Relaxed structures: bilayer As2O3

The layers stand free in vacuum.

One layer alone (4 As and 6 O atoms), relaxed in r2SCAN+rVV10:
10
Lattice="4.5245 -0.0192 0 -4.1923 5.2698 0 0 0 25.92" pbc="T T F"
As -1.842 3.909 14.229
O 0.979 4.423 14.29
O 2.913 0.262 14.753
As 0.103 0.782 14.905
O -1.745 2.992 15.751
O 0.352 0.356 16.63
As -1.993 3.416 17.476
O 0.817 2.896 17.628
O 3.074 1.787 18.09
As 0.253 1.274 18.152
